Relaxed structures: amorphous SiO2/HfO2 with an oxide layer of 50% Ge and 50% Po

Each slab has the added oxide between SiO2 below and HfO2 above. Learned potentials melted, quenched and relaxed it. DFT then relaxed only its middle, for up to 12 steps.

A slab (Ge4Hf24O112Po4Si24), relaxed in r2SCAN:
168
Lattice="10.5 0 0 0 10.5 0 0 0 29" pbc="T T F"
O 4.976 3.59 5.283
O 7.311 4.863 5.334
O 5.118 6.359 5.343
O 6.064 8.851 5.395
O 5.819 0.955 5.484
O 8.28 0.032 5.615
O 8.697 2.614 5.589
O 0.345 1.408 5.662
O 3.318 1.573 5.761
Si 5.746 4.946 5.799
Si 4.845 2.131 6.035
O 3.46 8.271 5.998
Si 6.719 10.214 6.02
Si 8.514 4.124 6.147
O 9.864 5.05 6.092
Si 5.002 7.804 6.073
Si 9.296 1.217 6.165
Si 1.825 1.175 6.339
O 1.703 10.051 6.345
O 1.164 7.209 6.55
Si 2.095 8.552 6.825
Si 0.31 5.913 7.124
O 5.679 4.941 7.432
O 5.481 2.404 7.545
O 1.847 2.175 7.627
O 7.958 3.794 7.643
O 5.318 7.782 7.673
O 6.62 9.999 7.657
O 9.252 0.925 7.795
O 1.253 4.799 7.856
Si 6.4 3.652 8.116
O 9.771 6.56 8.149
O 2.117 8.838 8.423
Si 1.799 3.466 8.605
Si 5.643 9.071 8.606
O 8.858 8.914 8.823
O 4.357 10.012 8.924
Si 8.984 0.037 9.117
Si 9.503 7.502 9.427
O 3.069 3.816 9.538
Si 2.912 9.712 9.526
O 0.731 2.823 9.724
O 6.361 3.659 9.691
O 2.333 0.679 9.84
O 10.328 0.232 10.037
O 7.805 0.722 10.004
O 6.1 8.739 10.126
O 8.402 6.735 10.326
O 0.398 7.647 10.281
Si 0.959 1.353 10.362
O 2.653 6.074 10.699
O 2.806 8.693 10.761
Si 3.096 4.54 11.021
Si 1.836 7.438 11.042
Si 6.171 3.744 11.277
Si 7.596 0.972 11.619
O 4.602 4.164 11.558
Si 5.739 9.239 11.667
O 9.884 5.268 11.846
Si 8.397 5.964 11.762
O 4.558 10.346 11.815
O 6.563 2.248 11.852
O 7.195 4.857 11.851
O 1.12 1.411 11.992
O 2.005 3.966 12.118
O 7.036 10.065 12.214
O 9.002 1.2 12.359
O 5.455 7.863 12.475
O 1.619 7.544 12.616
Ge 0.444 4.404 12.939
O 8.128 7.12 12.85
Po 0.056 10.476 13.014
Po 3.655 1.141 13.239
O 2.348 10.106 13.588
O 10.072 3.294 13.899
O 4.254 5.767 14.032
Ge 5.32 7.084 14.024
O 1.153 5.503 14.136
Si 1.168 7.117 14.1
O 10.272 7.856 14.318
O 4.88 3.095 14.546
Ge 8.536 7.269 14.573
O 4.787 0.482 14.773
O 10.488 0.679 14.854
O 8.937 5.603 14.984
O 8.01 1.777 15.103
O 2.42 2.038 15.071
Po 3.22 4.08 15.187
O 6.693 6.895 15.179
O 4.831 8.382 15.165
O 8.27 8.94 15.196
O 2.195 7.576 15.259
Hf 6.127 1.963 15.746
Hf 9.134 3.778 15.667
Po 3.085 9.36 15.674
Hf 8.851 0.102 16.084
O 7.059 3.845 16.254
O 0.737 3.63 16.366
Hf 1.214 1.575 16.715
O 6.783 0.258 16.757
Hf 5.808 7.647 17.041
O 3.627 3.915 17.144
O 0.254 10.273 17.11
O 9.411 2.083 17.311
O 3.875 8.475 17.359
O 9.607 5.056 17.493
O 2.919 0.763 17.564
O 4.77 6.051 17.55
O 5.454 2.383 17.652
Hf 6.026 4.383 17.849
O 7.18 6.409 18.021
O 8.509 9.548 17.962
Ge 0.642 4.237 18.116
Si 7.056 10.233 18.294
O 1.617 2.713 18.51
O 5.994 9.066 18.534
O 1.649 5.594 18.565
Hf 3.681 2.274 18.751
O 1.761 9.019 18.996
Hf 10.355 9.41 18.979
Hf 8.708 5.82 19.132
Hf 8.696 2.282 19.237
O 7.47 4.008 19.168
Hf 3.47 5.848 19.158
Hf 3.635 9.397 19.17
O 7.233 0.953 19.294
O 4.525 4.156 19.564
O 9.771 7.511 19.592
O 4.441 0.671 19.704
O 10.026 0.728 19.722
O 10.033 4.032 19.657
O 4.298 7.553 19.752
O 3.38 2.357 21.335
O 8.631 2.352 21.334
O 3.382 5.849 21.329
O 8.63 5.854 21.329
O 3.38 9.366 21.327
O 8.629 9.365 21.326
O 0.655 2.355 21.533
O 5.906 2.351 21.523
O 5.904 5.847 21.53
O 0.653 5.852 21.527
O 0.653 9.356 21.523
O 5.902 9.351 21.527
Hf 4.787 0.602 21.815
Hf 10.037 0.605 21.818
Hf 4.787 4.098 21.82
Hf 10.039 4.101 21.821
Hf 4.793 7.6 21.817
Hf 10.04 7.604 21.814
Hf 7.37 2.349 22.916
Hf 2.124 2.353 22.921
Hf 7.375 5.848 22.915
Hf 2.125 5.852 22.912
Hf 2.124 9.356 22.911
Hf 7.375 9.353 22.912
O 0.971 0.602 23.345
O 3.413 0.605 23.289
O 6.22 0.602 23.341
O 8.662 0.601 23.291
O 0.975 4.106 23.347
O 3.415 4.103 23.293
O 6.223 4.097 23.345
O 8.663 4.103 23.289
O 0.978 7.604 23.335
O 3.417 7.605 23.282
O 6.228 7.599 23.341
O 8.667 7.605 23.283

A slab (Ge4Hf24O112Po4Si24), relaxed in r2SCAN:
168
Lattice="10.5 0 0 0 10.5 0 0 0 30" pbc="T T F"
O 4.485 0.013 5.011
O 4.401 7.62 5.074
O 4.502 2.638 5.557
Si 3.951 9.093 5.61
O 2.312 8.982 5.651
O 3.802 5.15 5.753
Si 5.057 1.201 6.008
O 6.688 1.162 6.173
O 2.048 3.235 6.385
Si 3.596 3.694 6.402
Si 4.222 6.594 6.354
O 0.42 6.954 6.788
Si 1.615 8.083 6.86
O 10.227 4.294 7.011
O 8.996 0.065 7.06
O 5.656 6.439 7.097
O 4.698 9.013 7.074
O 8.428 6.353 7.286
O 2.917 7.122 7.269
Si 7.608 0.792 7.489
O 4.47 0.941 7.525
Si 0.862 3.185 7.486
Si 9.959 5.845 7.527
O 0.477 1.61 7.668
O 0.916 9.347 7.661
Si 10.395 0.1 7.922
O 4.059 3.789 7.949
Si 6.963 6.134 7.989
Si 5.059 10.08 8.221
O 6.933 4.547 8.279
O 8.03 2.126 8.36
O 6.671 10.283 8.388
O 1.39 3.783 8.912
O 10.207 5.797 9.132
Si 7.181 3.217 9.165
O 6.835 7.078 9.295
Si 4.224 3.107 9.393
O 9.935 0.068 9.45
O 3.135 1.893 9.525
O 5.748 2.551 9.52
O 4.613 9.694 9.792
Si 0.924 5.021 9.877
O 2.122 6.108 9.954
O 8.076 3.523 10.471
O 4.051 4.138 10.615
Si 10.358 0.426 10.948
Si 6.769 6.925 10.908
O 1.516 0.192 10.968
Si 2.667 1.362 10.974
O 0.473 4.481 11.346
O 5.322 6.276 11.299
O 10.134 1.955 11.443
O 7.983 5.972 11.368
Po 2.863 7.34 11.357
Si 5.063 10.177 11.353
O 6.562 0.215 11.524
O 4.086 0.966 11.645
O 6.942 8.302 11.668
Si 7.789 4.435 11.766
O 9.408 10.01 11.829
O 2.115 2.564 11.853
Si 4.654 4.8 11.998
Si 0.605 3.05 12.122
O 6.237 4.147 12.157
O 1.141 7.43 12.326
Ge 7.809 9.6 12.497
O 3.357 5.814 12.561
O 4.392 9.219 12.604
O 8.691 4.089 13.034
O 4.223 3.752 13.302
Po 5.57 2.229 13.603
O 0.592 3.159 13.74
O 8.927 8.655 13.787
O 7.061 10.267 13.947
O 1.945 9.52 14.043
Hf 0.425 8.143 14.087
Ge 3.631 9.902 14.194
O 10.241 5.901 14.265
O 4.095 1.067 14.428
Si 8.853 4.91 14.479
Po 1.697 5.092 14.524
O 7.583 5.844 14.755
O 9.469 0.876 14.968
O 1.879 7.05 15.231
O 6.255 3.14 15.258
Hf 8.368 9.85 15.448
Hf 0.044 2.337 15.627
O 9.128 3.777 15.563
O 4.232 9.21 15.766
O 10.092 8.587 15.918
O 1.794 1.466 16.226
O 1.182 4.192 16.192
O 6.66 0.664 16.306
O 4.493 6.303 16.375
O 6.909 8.641 16.607
Po 6.474 6.21 16.656
Ge 5.595 9.834 16.803
Ge 6.402 2.465 16.905
Hf 2.881 7.348 17.132
Si 10.416 8.921 17.487
O 4.82 2.258 17.562
O 9.66 10.368 17.557
O 6.307 4.357 17.691
O 1.512 8.811 17.724
Si 1.855 1.762 17.812
O 0.204 2.337 17.909
O 7.827 2.407 17.943
O 1.764 6.079 17.964
O 9.335 4.905 18.184
O 2.514 3.179 18.33
Hf 0.735 4.479 18.355
O 9.518 7.92 18.364
O 5.097 10.047 18.433
O 2.232 0.575 18.783
O 6.45 6.763 18.842
O 3.769 7.855 18.869
Hf 9.104 1.224 19.012
Hf 4.455 3.432 19.18
Hf 7.784 4.428 19.354
Hf 7.979 7.913 19.551
O 7.812 10.28 19.64
Hf 2.562 9.328 19.755
O 3.54 5.279 20.034
O 5.756 2.037 20.079
Hf 5.787 0.058 20.25
O 8.754 2.939 20.29
O 0.869 4.19 20.404
O 5.907 4.48 20.369
O 8.521 6.042 20.422
Hf 4.858 6.76 20.41
O 10.469 0.967 20.489
O 0.919 8.875 20.619
O 6.304 8.586 20.824
O 3.552 2.823 20.925
O 3.629 0.049 21.056
O 8.928 8.217 21.292
O 3.471 7.862 21.503
Hf 10.312 2.852 21.628
Hf 2.59 4.538 21.727
Hf 5.323 2.835 22.044
Hf 10.018 6.419 22.038
Hf 10.015 9.856 21.964
O 5.938 6.539 22.141
O 6.119 0.749 22.207
O 1.574 6.119 22.352
Hf 2.478 1.028 22.587
O 9.668 4.453 22.633
O 9.626 1.285 22.73
Hf 7.34 8.071 22.668
O 1.726 2.956 22.759
O 7.147 3.16 22.925
O 4.359 4.58 22.861
O 1.192 10.083 22.891
O 0.106 7.994 23.139
Hf 2.197 8.152 23.142
O 8.282 9.751 23.286
O 4.194 1.771 23.411
O 8.403 6.493 23.375
Hf 7.916 1.409 23.845
O 3.314 9.884 23.843
Hf 5.234 10.336 23.824
Hf 5.001 6.293 23.884
O 5.799 8.364 23.995
Hf 8.04 4.536 24.059
O 3.247 7.025 24.386
O 6.386 5.295 24.858
O 6.474 0.717 25.015
O 8.638 2.88 24.964

A slab (Ge4Hf24O112Po4Si24), relaxed in r2SCAN:
168
Lattice="10.5 0 0 0 10.5 0 0 0 29" pbc="T T F"
O 0.985 2.749 5.033
O 1.237 5.369 5.16
O 4.037 5.784 5.231
O 2.121 0.061 5.407
O 10.129 0.573 5.408
O 2.299 7.861 5.385
O 9.185 4.072 5.616
Si 1.067 1.28 5.742
Si 0.334 4.105 5.73
O 6.572 4.59 5.719
Si 2.515 6.272 5.708
O 8.583 8.67 5.713
O 7.373 2.01 5.795
O 6.233 7.219 5.779
Si 5.492 5.781 6.045
Si 7.741 3.559 6.247
Si 1.964 9.177 6.282
Si 9.562 9.841 6.321
O 6.373 9.893 6.252
Si 7.108 8.425 6.411
Si 7.122 0.737 6.81
O 0.416 9.106 6.832
O 8.574 0.166 7.337
O 1.441 1.63 7.311
O 0.587 4.054 7.331
O 2.531 6.176 7.326
O 5.068 5.57 7.605
O 2.905 9.26 7.608
O 7.752 3.458 7.902
O 3.155 3.699 7.876
Si 1.657 3.068 8.048
O 7.347 8.009 7.971
O 6.284 1.317 8.067
Si 3.575 5.255 8.16
Si 6.707 2.667 8.884
Si 2.735 9.032 9.204
O 5.239 3.204 9.343
Si 7.713 8.631 9.456
O 9.325 8.875 9.525
O 1.349 2.749 9.604
O 2.558 7.465 9.597
O 6.938 9.994 9.695
O 3.955 5.382 9.753
O 4.166 9.45 9.796
O 1.362 9.691 9.8
O 1.336 5.176 10.245
O 7.424 2.461 10.325
Si 4.587 4.112 10.543
Si 0.066 9.016 10.536
Si 1.754 6.65 10.728
O 7.311 7.67 10.734
Po 5.317 0.29 10.762
Si 1.648 3.704 10.874
O 0.438 7.515 11.068
O 3.243 3.515 11.28
O 5.849 4.249 11.569
Si 7.037 3.102 11.798
O 3.488 0.516 11.851
O 10.215 9.808 11.882
O 5.095 7.22 12.031
O 0.67 3.493 12.128
O 2.573 6.428 12.11
Si 6.494 8.042 12.09
O 6.01 9.6 12.219
O 8.415 3.706 12.385
O 6.345 1.927 12.678
Si 3.767 7.154 12.925
O 9.718 1.53 12.975
Si 9.826 3.138 13.017
Si 10.358 0.095 13.288
O 7.334 7.749 13.433
O 3.139 8.563 13.428
Ge 3.097 10.33 13.366
O 1.42 0.187 13.767
O 4.064 6.153 14.151
O 9.536 9.691 14.388
O 4.224 0.443 14.548
O 10.016 3.74 14.473
Po 0.469 7.361 14.579
O 9.16 6.481 14.845
Po 5.817 1.629 14.88
Si 7.705 7.222 14.93
Po 2.665 4.117 15.286
O 1.459 5.802 15.346
O 6.565 6.143 15.364
O 6.774 10.472 15.395
O 8.984 1.446 15.619
Ge 4.87 6.438 15.726
Ge 8.529 10.256 15.834
O 4.267 2.566 16.134
O 7.88 8.375 16.072
O 0.701 8.381 16.218
O 4.435 7.971 16.309
Hf 9.572 3.168 16.38
O 1.37 3.243 16.518
O 4.037 5.068 16.491
O 7.731 3.495 17.066
O 8.977 10.003 17.573
O 10.17 4.545 17.942
O 6.115 1.665 18.133
O 9.976 1.963 18.077
O 2.549 6.923 18.145
O 6.204 6.925 18.109
O 2.699 9.425 18.115
O 2.556 1.612 18.234
Hf 4.269 2.686 18.177
O 9.598 7.29 18.238
Hf 0.992 8.224 18.201
O 6.024 9.444 18.151
Hf 4.352 8.247 18.334
Hf 7.799 8.357 18.306
Hf 1.081 3.129 18.692
Ge 7.254 3.099 18.705
O 2.97 4.111 18.793
O 5.673 4.018 18.976
Hf 9.559 0.553 19.468
O 0.635 9.791 19.488
O 7.978 4.545 19.616
Hf 9.684 5.707 19.553
Hf 2.574 0.262 19.679
Hf 6.05 0.279 19.677
Hf 6.273 5.8 19.712
Hf 2.493 5.775 19.756
O 7.923 9.792 19.832
O 7.821 1.901 19.994
O 4.336 9.637 19.982
O 4.356 1.699 20.089
O 0.838 4.553 20.133
O 4.379 6.784 20.055
O 0.883 7.089 20.095
O 7.869 7.054 20.119
O 0.865 1.732 20.199
O 2.607 0.624 21.794
O 6.116 0.627 21.791
O 9.617 0.626 21.787
O 2.604 5.875 21.795
O 6.114 5.88 21.791
O 9.611 5.88 21.798
O 2.609 3.148 21.994
O 6.112 3.151 21.984
O 9.61 3.154 21.985
O 2.619 8.4 21.99
O 6.119 8.403 21.982
O 9.622 8.401 21.99
Hf 0.858 2.033 22.277
Hf 4.362 2.036 22.279
Hf 7.863 2.036 22.273
Hf 0.868 7.284 22.284
Hf 4.368 7.287 22.277
Hf 7.868 7.287 22.278
Hf 2.61 4.619 23.379
Hf 6.113 4.621 23.373
Hf 9.611 4.62 23.379
Hf 2.62 9.869 23.379
Hf 6.121 9.869 23.374
Hf 9.621 9.872 23.375
O 0.863 0.658 23.748
O 4.365 0.66 23.747
O 7.872 0.66 23.742
O 4.361 5.911 23.745
O 0.856 3.467 23.805
O 4.364 3.471 23.804
O 7.86 3.47 23.801
O 0.862 5.909 23.756
O 7.859 5.912 23.751
O 0.873 8.716 23.811
O 4.375 8.719 23.805
O 7.868 8.72 23.803

A slab (Ge4Hf24O112Po4Si24), relaxed in r2SCAN:
168
Lattice="10.5 0 0 0 10.5 0 0 0 29" pbc="T T F"
O 5.09 1.649 5.077
O 2.459 2.173 5.092
O 3.092 10.142 5.059
O 7.808 2.2 5.342
O 2.63 7.328 5.366
Si 3.602 1.123 5.562
O 6.095 4.151 5.603
O 10.441 2.784 5.657
O 2.141 4.635 5.75
O 9.418 0.23 5.82
Si 6.279 2.517 5.793
O 0.182 6.115 5.812
Si 3.26 8.761 5.909
Si 1.507 3.139 5.989
Si 9.194 1.832 6.118
Si 1.749 6.162 6.142
O 4.846 8.746 6.133
O 8.343 5.433 6.249
O 9.32 8.074 6.376
O 6.265 6.781 6.549
Si 6.777 5.261 6.594
Si 9.443 6.507 6.748
O 7.219 9.412 6.672
Si 8.832 9.543 6.772
Si 6.088 8.315 7.039
O 3.617 1.126 7.193
O 6.202 2.205 7.392
O 2.619 8.9 7.387
O 1.699 2.822 7.584
O 8.988 1.961 7.743
O 1.749 6.509 7.75
O 6.53 4.688 8.093
Si 3.077 2.262 8.22
O 4.138 3.494 8.32
O 9.324 9.931 8.271
O 9.465 6.393 8.379
Si 5.746 3.326 8.47
Si 2.61 7.685 8.462
O 5.972 8.357 8.672
O 3.969 6.852 8.775
Si 9.191 0.874 9.052
O 2.861 1.717 9.711
Si 5.166 7.4 9.729
O 1.962 8.157 9.872
O 10.257 1.644 9.973
O 6.244 3.351 10.025
Si 9.285 6.456 9.97
O 8.127 0.216 10.164
O 8.276 5.173 10.283
O 5.901 6.123 10.318
O 8.789 7.943 10.326
Po 0.18 3.742 10.525
Si 6.745 4.789 10.685
O 0.129 5.906 10.667
O 4.301 8.128 10.95
Si 8.198 9.314 11.005
Si 2.695 7.794 11.274
O 6.667 8.852 11.337
O 2.008 3.665 11.576
Hf 3.263 1.756 11.702
O 2.787 6.249 11.653
O 4.247 0.072 11.873
O 4.741 2.814 12.292
O 9.736 3.563 12.276
O 6.695 4.65 12.278
O 9.06 9.515 12.348
O 2.133 8.69 12.489
Ge 2.318 5.016 12.782
Po 5.388 9.288 12.841
O 6.601 0.271 13.349
O 2.242 1.618 13.385
O 0.765 5.447 13.41
Si 9.937 4.527 13.601
Po 5.621 3.848 13.749
O 3.543 4.719 13.932
O 8.707 5.511 13.895
Si 9.173 9.377 13.96
Si 1.724 8.663 14.091
O 7.303 2.597 14.175
O 5.897 6.391 14.313
O 0.124 8.722 14.262
O 8.88 0.348 14.606
Si 7.386 1.038 14.574
O 8.089 8.344 14.595
O 2.485 7.417 14.767
O 2.287 9.957 14.843
Si 2.541 1.06 14.863
O 10.249 3.551 14.856
O 4.164 1.129 15.213
Hf 7.636 6.54 15.186
O 4.998 8.893 15.666
Po 4.277 6.944 15.868
O 6.597 0.723 15.97
O 1.74 1.754 16.048
Ge 4.905 0.039 16.427
Ge 9.602 3.616 16.453
O 8.589 5.102 16.585
O 8.487 2.361 16.8
O 6.252 6.467 16.884
O 3.344 0.009 17.651
O 0.362 3.435 17.72
O 3.465 3.274 17.841
O 3.67 7.506 17.829
Hf 2.072 1.882 17.993
O 0.73 7.46 18.005
O 5.701 0.255 18.053
O 0.813 0.06 18.182
Hf 7.278 1.675 18.203
O 6.298 3.581 18.224
Hf 7.268 5.387 18.251
O 8.262 7.364 18.322
Hf 2.036 8.891 18.415
O 8.283 10.316 18.363
Ge 7.694 8.822 19.089
O 8.919 5.162 19.382
O 8.855 2.026 19.507
Hf 4.571 3.469 19.458
Hf 9.983 0.221 19.647
Hf 10.128 7.044 19.562
Hf 4.571 0.127 19.705
Hf 10.236 3.681 19.672
Hf 4.49 6.974 19.712
O 3.444 1.728 19.781
O 3.672 5.25 19.802
O 6.195 5.794 19.908
O 6.151 8.812 19.93
O 3.516 8.876 19.916
O 0.879 1.934 19.994
O 6.078 1.751 20.054
O 0.808 5.391 20.119
O 0.929 8.856 20.119
O 9.004 8.855 20.242
O 5.002 0.129 21.742
O 10.252 0.134 21.73
O 4.998 3.624 21.744
O 10.248 3.63 21.731
O 4.999 7.12 21.744
O 10.25 7.132 21.732
O 2.282 0.129 21.926
O 7.53 0.127 21.936
O 2.277 3.633 21.928
O 7.524 3.624 21.944
O 2.279 7.131 21.928
O 7.528 7.126 21.939
Hf 1.164 1.88 22.209
Hf 6.413 1.874 22.231
Hf 1.163 5.381 22.212
Hf 6.413 5.375 22.23
Hf 1.164 8.881 22.212
Hf 6.416 8.876 22.226
Hf 3.748 0.127 23.323
Hf 9.005 0.128 23.321
Hf 3.746 3.628 23.325
Hf 9.005 3.625 23.323
Hf 3.746 7.128 23.325
Hf 9.003 7.127 23.322
O 2.601 1.88 23.739
O 5.043 1.875 23.703
O 10.3 1.88 23.688
O 2.601 5.382 23.744
O 5.044 5.373 23.703
O 10.299 5.378 23.689
O 2.6 8.879 23.747
O 5.043 8.877 23.693
O 10.299 8.883 23.687
O 7.858 1.874 23.756
O 7.859 5.378 23.752
O 7.857 8.879 23.752

A slab (Ge4Hf24O112Po4Si24), relaxed in r2SCAN:
168
Lattice="10.5 0 0 0 10.5 0 0 0 30" pbc="T T F"
O 4.387 8.602 5.472
O 2.157 7.042 5.612
O 7.006 9.18 5.637
O 1.742 9.541 5.69
O 4.971 0.527 5.882
O 9.665 8.575 5.899
Si 2.89 8.423 6.047
Si 5.517 9.542 6.188
O 5.868 2.868 6.326
O 10.315 5.756 6.291
O 10.125 0.453 6.419
O 2.182 4.626 6.351
O 7.888 6.806 6.395
O 8.047 4.34 6.496
Si 8.16 8.385 6.47
Si 0.329 9.527 6.509
O 3.144 2.26 6.634
Si 1.388 6 6.589
Si 4.702 1.822 6.793
O 0.4 2.81 6.81
Si 8.85 5.644 6.96
Si 1.938 3.24 7.114
Si 7.188 3.207 7.218
Si 9.874 1.693 7.391
O 8.286 2.009 7.374
O 3.113 8.473 7.664
O 5.635 9.435 7.802
O 0.643 9.047 8.047
O 1.496 6.551 8.12
O 8.072 8.752 8.065
O 4.987 1.571 8.386
O 8.966 5.626 8.584
Si 1.843 8.073 8.588
O 1.97 3.516 8.699
O 6.578 3.609 8.688
O 10.328 1.296 8.876
Si 6.776 9.222 8.929
Si 5.446 2.688 9.499
O 7.303 10.495 9.788
Si 8.828 6.463 9.925
O 2.188 0.009 10.046
O 6.133 8.197 10.008
Si 0.867 1.021 10.124
O 4.131 3.46 10.066
Si 2.507 3.541 10.214
O 2.066 8.012 10.169
O 9.752 7.576 10.363
O 7.579 5.886 10.729
O 5.998 1.923 10.809
O 1.606 2.312 10.807
Si 2.501 9.263 11.091
O 10.341 0.342 11.153
Si 6.879 0.64 11.224
O 2.179 4.805 11.18
Si 5.574 8.512 11.503
O 3.991 8.81 11.545
O 6.156 9.926 12.04
O 8.002 1.127 12.254
Si 7.291 6.047 12.34
O 6.155 7.307 12.456
O 1.682 9.612 12.471
Si 0.108 10.106 12.552
Si 1.625 5.151 12.679
O 0.897 6.634 12.695
O 9.707 8.805 12.771
O 6.794 4.652 12.9
O 8.753 6.42 12.938
O 0.488 3.988 13.059
Si 10.034 7.308 13.286
O 10.166 0.652 13.732
O 2.865 5.056 13.783
Ge 8.311 1.129 13.974
O 8.861 2.788 14.348
O 6.505 2.061 14.481
Po 0.428 2.771 14.675
Hf 6.93 4.177 14.874
O 10.243 7.476 14.89
O 7.114 6.244 14.963
O 4.162 7.192 15.067
Po 6.081 7.924 15.134
O 3.668 1.205 15.229
O 7.923 10.463 15.227
Ge 3.7 5.472 15.306
O 5.036 4.37 15.396
Ge 5.393 1.396 15.648
O 0.285 4.154 16.063
O 5.37 10.164 16.263
Si 10.49 8.074 16.357
O 8.069 4.286 16.472
O 10.386 9.712 16.481
Po 3.285 10.123 16.637
O 2.728 5.324 16.728
O 1.503 7.787 16.846
O 9.624 1.869 16.979
O 6.095 7.674 17.143
O 5.767 2.169 17.169
Po 8.764 0.14 17.331
O 9.292 7.449 17.294
Hf 9.529 3.826 17.618
O 2.616 1.138 17.681
Hf 1.99 6.413 18.213
O 0.221 5.378 18.484
O 4.121 9.265 18.684
O 3.947 6.573 18.924
O 4.052 3.719 19.011
O 7.662 3.684 18.98
Hf 5.559 7.738 19.016
Hf 5.92 2.489 19.1
O 0.669 3.034 19.101
Ge 9.324 7.414 19.066
O 7.724 8.302 19.24
Hf 2.528 2.276 19.341
O 0.481 7.998 19.32
O 9.57 10.474 19.362
O 7.049 0.891 19.519
O 4.396 1.364 19.974
O 9.071 6.111 20.204
O 1.989 0.59 20.329
O 2.12 5.795 20.265
O 5.977 6.111 20.278
Hf 4.069 5.065 20.45
Hf 0.536 4.522 20.477
Hf 0.593 9.631 20.542
Hf 7.694 9.87 20.546
Hf 7.571 4.782 20.635
Hf 3.844 10.06 20.556
O 5.745 9.029 20.852
O 5.831 3.6 21.002
O 2.317 3.456 21.077
O 9.278 3.66 21.142
O 2.37 8.725 21.093
O 9.326 8.827 21.199
O 0.555 4.746 22.708
O 4.055 4.747 22.71
O 7.557 4.743 22.709
O 0.563 9.997 22.704
O 4.062 9.992 22.705
O 7.556 9.995 22.707
O 0.556 2.22 22.902
O 4.058 2.218 22.895
O 7.554 2.218 22.9
O 0.552 7.469 22.903
O 4.056 7.467 22.905
O 7.56 7.465 22.897
Hf 2.307 3.336 23.188
Hf 5.805 3.337 23.19
Hf 9.304 3.335 23.19
Hf 2.305 8.583 23.188
Hf 5.809 8.583 23.189
Hf 9.306 8.585 23.188
Hf 0.557 0.748 24.288
Hf 4.059 0.748 24.287
Hf 7.555 0.75 24.291
Hf 0.551 5.998 24.294
Hf 4.053 5.997 24.295
Hf 7.556 5.999 24.292
O 2.31 1.894 24.712
O 5.804 1.899 24.718
O 9.304 1.898 24.717
O 2.304 4.702 24.664
O 5.803 4.705 24.665
O 9.304 4.705 24.664
O 2.3 7.144 24.718
O 5.809 7.146 24.716
O 9.302 7.15 24.723
O 2.31 9.952 24.659
O 5.81 9.955 24.661
O 9.31 9.958 24.656
